Relaxed structures from a DFT study of CH3C(CH2)N adsorbed on Mo(111)

They can include metastable forms and reference structures, such as a clean host or a free molecule. Learned potentials proposed many of the starting structures, and made any amorphous part.

A slab (C3H5Mo84N), relaxed in rev-vdW-DF2 with the first 42 atoms held:
93
Lattice="11.7814 0 0 -5.8907 10.203 0 0 0 27.5" pbc="T T F"
Mo 9.257 0.486 6
Mo 1.683 1.943 6
Mo 5.891 3.401 6
Mo -1.683 4.859 6
Mo 2.525 6.316 6
Mo 6.732 7.774 6
Mo -0.841 9.231 6
Mo 6.732 0.972 6.909
Mo -0.841 2.429 6.909
Mo 3.366 3.887 6.909
Mo 7.574 5.344 6.909
Mo 0 6.802 6.909
Mo 4.208 8.26 6.909
Mo -3.366 9.717 6.909
Mo 0 0 7.818
Mo 4.208 1.458 7.818
Mo 8.415 2.915 7.818
Mo 0.842 4.373 7.818
Mo 5.049 5.83 7.818
Mo -2.525 7.288 7.818
Mo 1.683 8.745 7.818
Mo 9.257 0.486 8.727
Mo 1.683 1.943 8.727
Mo 5.891 3.401 8.727
Mo -1.683 4.859 8.727
Mo 2.525 6.316 8.727
Mo 6.732 7.774 8.727
Mo -0.841 9.231 8.727
Mo 6.732 0.972 9.636
Mo -0.841 2.429 9.636
Mo 3.366 3.887 9.636
Mo 7.574 5.344 9.636
Mo 0 6.802 9.636
Mo 4.208 8.26 9.636
Mo -3.366 9.717 9.636
Mo 0 0 10.545
Mo 4.208 1.458 10.545
Mo 8.415 2.915 10.545
Mo 0.842 4.373 10.545
Mo 5.049 5.83 10.545
Mo -2.525 7.288 10.545
Mo 1.683 8.745 10.545
Mo 9.257 0.488 11.456
Mo 1.68 1.939 11.464
Mo 5.895 3.395 11.464
Mo -1.682 4.858 11.465
Mo 2.526 6.321 11.456
Mo 6.726 7.779 11.47
Mo -0.845 9.235 11.465
Mo 6.727 0.967 12.381
Mo -0.848 2.427 12.403
Mo 3.372 3.872 12.388
Mo 7.568 5.339 12.397
Mo -0.006 6.8 12.394
Mo 4.202 8.257 12.394
Mo -3.367 9.71 12.402
Mo 11.757 0.005 13.307
Mo 4.218 1.448 13.301
Mo 8.409 2.9 13.27
Mo 0.846 4.383 13.277
Mo 5.05 5.824 13.285
Mo -2.538 7.286 13.295
Mo 1.663 8.756 13.289
Mo 9.224 0.481 14.306
Mo 1.697 1.916 14.27
Mo 5.919 3.389 14.3
Mo -1.728 4.846 14.278
Mo 2.512 6.306 14.255
Mo 6.725 7.787 14.298
Mo -0.849 9.226 14.289
Mo 3.366 3.871 15.005
Mo 7.552 5.349 15.032
Mo -0.004 6.795 15.013
Mo 4.175 8.189 15.017
Mo -3.381 9.698 15.046
Mo 6.661 0.915 15.119
Mo -0.75 2.542 15.055
Mo 5.04 5.806 15.747
Mo -2.531 7.279 15.747
Mo 5.827 10.19 15.737
Mo 4.149 1.469 15.77
Mo 8.383 2.862 15.789
Mo 0.884 4.401 15.753
Mo 1.695 8.705 15.784
N 9.821 1.227 16.193
C 7.729 0.48 17.207
C 8.955 1.33 17.29
H 2.164 9.608 17.519
H 7.017 0.731 18.011
H 10.32 2.488 18.507
C 9.516 1.746 18.626
H 9.932 0.87 19.16
H 8.73 2.178 19.264

A slab (C3H5Mo84N), relaxed in rev-vdW-DF2 with the first 42 atoms held:
93
Lattice="11.7814 0 0 -5.8907 10.203 0 0 0 27.5" pbc="T T F"
Mo 9.257 0.486 6
Mo 1.683 1.943 6
Mo 5.891 3.401 6
Mo -1.683 4.859 6
Mo 2.525 6.316 6
Mo 6.732 7.774 6
Mo -0.841 9.231 6
Mo 6.732 0.972 6.909
Mo -0.841 2.429 6.909
Mo 3.366 3.887 6.909
Mo 7.574 5.344 6.909
Mo 0 6.802 6.909
Mo 4.208 8.26 6.909
Mo -3.366 9.717 6.909
Mo 0 0 7.818
Mo 4.208 1.458 7.818
Mo 8.415 2.915 7.818
Mo 0.842 4.373 7.818
Mo 5.049 5.83 7.818
Mo -2.525 7.288 7.818
Mo 1.683 8.745 7.818
Mo 9.257 0.486 8.727
Mo 1.683 1.943 8.727
Mo 5.891 3.401 8.727
Mo -1.683 4.859 8.727
Mo 2.525 6.316 8.727
Mo 6.732 7.774 8.727
Mo -0.841 9.231 8.727
Mo 6.732 0.972 9.636
Mo -0.841 2.429 9.636
Mo 3.366 3.887 9.636
Mo 7.574 5.344 9.636
Mo 0 6.802 9.636
Mo 4.208 8.26 9.636
Mo -3.366 9.717 9.636
Mo 0 0 10.545
Mo 4.208 1.458 10.545
Mo 8.415 2.915 10.545
Mo 0.842 4.373 10.545
Mo 5.049 5.83 10.545
Mo -2.525 7.288 10.545
Mo 1.683 8.745 10.545
Mo 9.253 0.482 11.464
Mo 1.687 1.938 11.464
Mo 5.891 3.401 11.466
Mo -1.681 4.863 11.456
Mo 2.519 6.321 11.47
Mo 6.729 7.777 11.466
Mo -0.842 9.233 11.456
Mo 6.725 0.97 12.403
Mo -0.836 2.415 12.388
Mo 3.36 3.882 12.398
Mo 7.568 5.343 12.395
Mo -0.006 6.8 12.393
Mo 4.207 8.252 12.402
Mo -3.371 9.712 12.381
Mo 4.201 1.442 13.271
Mo 8.419 2.925 13.277
Mo 0.842 4.366 13.285
Mo 5.036 5.829 13.295
Mo -2.544 7.299 13.289
Mo 1.659 8.75 13.307
Mo -5.881 10.194 13.301
Mo 9.271 0.459 14.27
Mo 1.712 1.931 14.301
Mo 5.845 3.389 14.278
Mo -1.695 4.848 14.255
Mo 2.518 6.33 14.297
Mo 6.726 7.769 14.29
Mo -0.874 9.228 14.305
Mo -0.841 2.414 15.004
Mo 3.345 3.892 15.032
Mo 7.57 5.338 15.013
Mo -0.032 6.731 15.016
Mo 4.191 8.241 15.046
Mo 6.824 1.084 15.055
Mo -3.437 9.66 15.121
Mo 0.832 4.349 15.747
Mo 5.043 5.822 15.747
Mo 1.617 8.734 15.737
Mo 11.723 0.012 15.77
Mo 4.177 1.404 15.789
Mo 8.458 2.944 15.753
Mo -2.513 7.247 15.784
N -0.276 9.972 16.192
C -2.366 9.222 17.209
C -1.141 10.074 17.289
H -2.036 8.148 17.52
H -3.077 9.472 18.013
H 6.133 1.006 18.507
C 5.313 0.282 18.626
H -0.181 9.602 19.165
H 4.535 0.731 19.26

A slab (C3H5Mo84N), relaxed in rev-vdW-DF2 with the first 42 atoms held:
93
Lattice="11.7814 0 0 -5.8907 10.203 0 0 0 27.5" pbc="T T F"
Mo 9.257 0.486 6
Mo 1.683 1.943 6
Mo 5.891 3.401 6
Mo -1.683 4.859 6
Mo 2.525 6.316 6
Mo 6.732 7.774 6
Mo -0.841 9.231 6
Mo 6.732 0.972 6.909
Mo -0.841 2.429 6.909
Mo 3.366 3.887 6.909
Mo 7.574 5.344 6.909
Mo 0 6.802 6.909
Mo 4.208 8.26 6.909
Mo -3.366 9.717 6.909
Mo 0 0 7.818
Mo 4.208 1.458 7.818
Mo 8.415 2.915 7.818
Mo 0.842 4.373 7.818
Mo 5.049 5.83 7.818
Mo -2.525 7.288 7.818
Mo 1.683 8.745 7.818
Mo 9.257 0.486 8.727
Mo 1.683 1.943 8.727
Mo 5.891 3.401 8.727
Mo -1.683 4.859 8.727
Mo 2.525 6.316 8.727
Mo 6.732 7.774 8.727
Mo -0.841 9.231 8.727
Mo 6.732 0.972 9.636
Mo -0.841 2.429 9.636
Mo 3.366 3.887 9.636
Mo 7.574 5.344 9.636
Mo 0 6.802 9.636
Mo 4.208 8.26 9.636
Mo -3.366 9.717 9.636
Mo 0 0 10.545
Mo 4.208 1.458 10.545
Mo 8.415 2.915 10.545
Mo 0.842 4.373 10.545
Mo 5.049 5.83 10.545
Mo -2.525 7.288 10.545
Mo 1.683 8.745 10.545
Mo 9.256 0.483 11.458
Mo 1.685 1.945 11.466
Mo 5.886 3.403 11.464
Mo -1.677 4.861 11.465
Mo 2.525 6.318 11.467
Mo 6.732 7.771 11.469
Mo -0.842 9.233 11.467
Mo 6.721 0.979 12.35
Mo -0.848 2.433 12.396
Mo 3.366 3.882 12.399
Mo 7.573 5.335 12.397
Mo 0.005 6.804 12.406
Mo 4.2 8.255 12.396
Mo -3.365 9.714 12.397
Mo -0.001 0.001 13.289
Mo 4.221 1.457 13.302
Mo 8.393 2.9 13.253
Mo 0.837 4.369 13.294
Mo 5.05 5.835 13.296
Mo -2.529 7.28 13.297
Mo 1.669 8.764 13.294
Mo 9.238 0.505 14.202
Mo 1.689 1.941 14.286
Mo 5.906 3.398 14.274
Mo -1.7 4.839 14.275
Mo 2.519 6.314 14.277
Mo 6.73 7.775 14.289
Mo -0.825 9.227 14.26
Mo -0.875 2.424 15.023
Mo 3.374 3.885 15.023
Mo 7.579 5.314 15.035
Mo 0.009 6.8 15.028
Mo 4.178 8.271 15.02
Mo -3.355 9.709 15.021
Mo 6.718 0.965 15.085
Mo 0.001 0.002 15.731
Mo 0.839 4.362 15.738
Mo 5.03 5.838 15.739
Mo -2.541 7.289 15.74
Mo 4.143 1.462 15.761
Mo 1.703 8.756 15.837
Mo 8.429 2.982 15.858
N 7.344 0.263 16.941
H 6.805 2.778 17.738
C 8.028 1.004 17.824
H 3.952 10.062 17.936
C 7.816 2.403 17.975
C 9.107 0.321 18.624
H 8.325 2.921 18.792
H 2.773 9.701 19.206
H 9.625 1.008 19.305

A slab (C3H5Mo84N), relaxed in rev-vdW-DF2 with the first 42 atoms held:
93
Lattice="11.7814 0 0 -5.8907 10.203 0 0 0 27.5" pbc="T T F"
Mo 9.257 0.486 6
Mo 1.683 1.943 6
Mo 5.891 3.401 6
Mo -1.683 4.859 6
Mo 2.525 6.316 6
Mo 6.732 7.774 6
Mo -0.841 9.231 6
Mo 6.732 0.972 6.909
Mo -0.841 2.429 6.909
Mo 3.366 3.887 6.909
Mo 7.574 5.344 6.909
Mo 0 6.802 6.909
Mo 4.208 8.26 6.909
Mo -3.366 9.717 6.909
Mo 0 0 7.818
Mo 4.208 1.458 7.818
Mo 8.415 2.915 7.818
Mo 0.842 4.373 7.818
Mo 5.049 5.83 7.818
Mo -2.525 7.288 7.818
Mo 1.683 8.745 7.818
Mo 9.257 0.486 8.727
Mo 1.683 1.943 8.727
Mo 5.891 3.401 8.727
Mo -1.683 4.859 8.727
Mo 2.525 6.316 8.727
Mo 6.732 7.774 8.727
Mo -0.841 9.231 8.727
Mo 6.732 0.972 9.636
Mo -0.841 2.429 9.636
Mo 3.366 3.887 9.636
Mo 7.574 5.344 9.636
Mo 0 6.802 9.636
Mo 4.208 8.26 9.636
Mo -3.366 9.717 9.636
Mo 0 0 10.545
Mo 4.208 1.458 10.545
Mo 8.415 2.915 10.545
Mo 0.842 4.373 10.545
Mo 5.049 5.83 10.545
Mo -2.525 7.288 10.545
Mo 1.683 8.745 10.545
Mo 9.253 0.485 11.468
Mo 1.68 1.946 11.462
Mo 5.893 3.407 11.466
Mo -1.682 4.857 11.469
Mo 2.524 6.316 11.469
Mo 6.732 7.776 11.468
Mo -0.838 9.227 11.465
Mo 6.722 0.978 12.359
Mo -0.846 2.429 12.389
Mo 3.366 3.877 12.393
Mo 7.569 5.341 12.395
Mo 0.006 6.803 12.398
Mo 4.202 8.253 12.399
Mo -3.36 9.721 12.394
Mo 0.003 0.001 13.294
Mo 4.229 1.463 13.256
Mo 8.385 2.893 13.303
Mo 0.84 4.37 13.295
Mo 5.037 5.832 13.3
Mo -2.531 7.285 13.292
Mo 1.672 8.768 13.303
Mo 9.248 0.471 14.221
Mo -0.845 9.251 14.218
Mo 1.699 1.944 14.271
Mo 5.859 3.397 14.253
Mo -1.699 4.853 14.267
Mo 2.506 6.325 14.271
Mo 6.719 7.78 14.273
Mo -0.859 2.414 15.01
Mo 3.365 3.861 15.034
Mo 7.555 5.334 15.02
Mo 0 6.805 15.027
Mo 4.202 8.252 15.027
Mo -3.343 9.734 15.017
Mo 6.705 0.962 15.122
Mo 0.013 0.019 15.739
Mo 0.829 4.356 15.741
Mo 5.036 5.832 15.746
Mo -2.547 7.272 15.732
Mo 8.463 2.983 15.768
Mo 4.167 1.458 15.867
Mo 1.669 8.732 15.856
N 6.996 0.018 16.999
C 6.24 0.934 17.638
C 4.83 0.764 17.887
H -1.419 9.929 17.884
H 7.989 2.195 17.964
H 6.4 3.026 18.236
C 6.947 2.078 18.337
H 4.398 1.393 18.676
H 7.051 1.853 19.414

A slab (C3H5Mo84N), relaxed in rev-vdW-DF2 with the first 42 atoms held:
93
Lattice="11.7814 0 0 -5.8907 10.203 0 0 0 27.5" pbc="T T F"
Mo 9.257 0.486 6
Mo 1.683 1.943 6
Mo 5.891 3.401 6
Mo -1.683 4.859 6
Mo 2.525 6.316 6
Mo 6.732 7.774 6
Mo -0.841 9.231 6
Mo 6.732 0.972 6.909
Mo -0.841 2.429 6.909
Mo 3.366 3.887 6.909
Mo 7.574 5.344 6.909
Mo 0 6.802 6.909
Mo 4.208 8.26 6.909
Mo -3.366 9.717 6.909
Mo 0 0 7.818
Mo 4.208 1.458 7.818
Mo 8.415 2.915 7.818
Mo 0.842 4.373 7.818
Mo 5.049 5.83 7.818
Mo -2.525 7.288 7.818
Mo 1.683 8.745 7.818
Mo 9.257 0.486 8.727
Mo 1.683 1.943 8.727
Mo 5.891 3.401 8.727
Mo -1.683 4.859 8.727
Mo 2.525 6.316 8.727
Mo 6.732 7.774 8.727
Mo -0.841 9.231 8.727
Mo 6.732 0.972 9.636
Mo -0.841 2.429 9.636
Mo 3.366 3.887 9.636
Mo 7.574 5.344 9.636
Mo 0 6.802 9.636
Mo 4.208 8.26 9.636
Mo -3.366 9.717 9.636
Mo 0 0 10.545
Mo 4.208 1.458 10.545
Mo 8.415 2.915 10.545
Mo 0.842 4.373 10.545
Mo 5.049 5.83 10.545
Mo -2.525 7.288 10.545
Mo 1.683 8.745 10.545
Mo 9.253 0.489 11.469
Mo 1.684 1.944 11.467
Mo 5.892 3.394 11.466
Mo -1.686 4.862 11.468
Mo 2.52 6.316 11.464
Mo 6.737 7.776 11.464
Mo -0.841 9.23 11.468
Mo 6.732 0.972 12.396
Mo -0.845 2.423 12.393
Mo 3.367 3.883 12.397
Mo 7.56 5.335 12.361
Mo -0.006 6.804 12.398
Mo 4.206 8.245 12.392
Mo -3.363 9.704 12.396
Mo 11.772 0.001 13.292
Mo 4.192 1.457 13.298
Mo 8.396 2.945 13.3
Mo 0.844 4.369 13.296
Mo 5.065 5.813 13.259
Mo -2.544 7.265 13.305
Mo 1.683 8.742 13.292
Mo -1.686 4.869 14.222
Mo 6.72 7.75 14.211
Mo 9.245 0.493 14.279
Mo 1.664 1.935 14.277
Mo 5.859 3.413 14.258
Mo 2.543 6.303 14.264
Mo -0.854 9.225 14.268
Mo 6.714 0.98 15.015
Mo -0.858 2.447 15.021
Mo 3.375 3.901 15.041
Mo 0.005 6.809 15.02
Mo 4.216 8.225 15.012
Mo -3.37 9.698 15.027
Mo 7.554 5.354 15.127
Mo 11.747 0.004 15.731
Mo 4.197 1.443 15.744
Mo 0.844 4.358 15.743
Mo 1.684 8.749 15.737
Mo 8.433 2.829 15.764
Mo 5.018 5.832 15.871
Mo -2.533 7.308 15.854
N 8.176 6.122 16.997
C 7.126 5.57 17.64
C 5.889 6.27 17.882
H 5.953 7.365 17.86
H 8.246 3.728 17.974
H 6.465 3.589 18.271
C 7.34 4.25 18.353
H 5.251 5.865 18.678
H 7.536 4.433 19.424
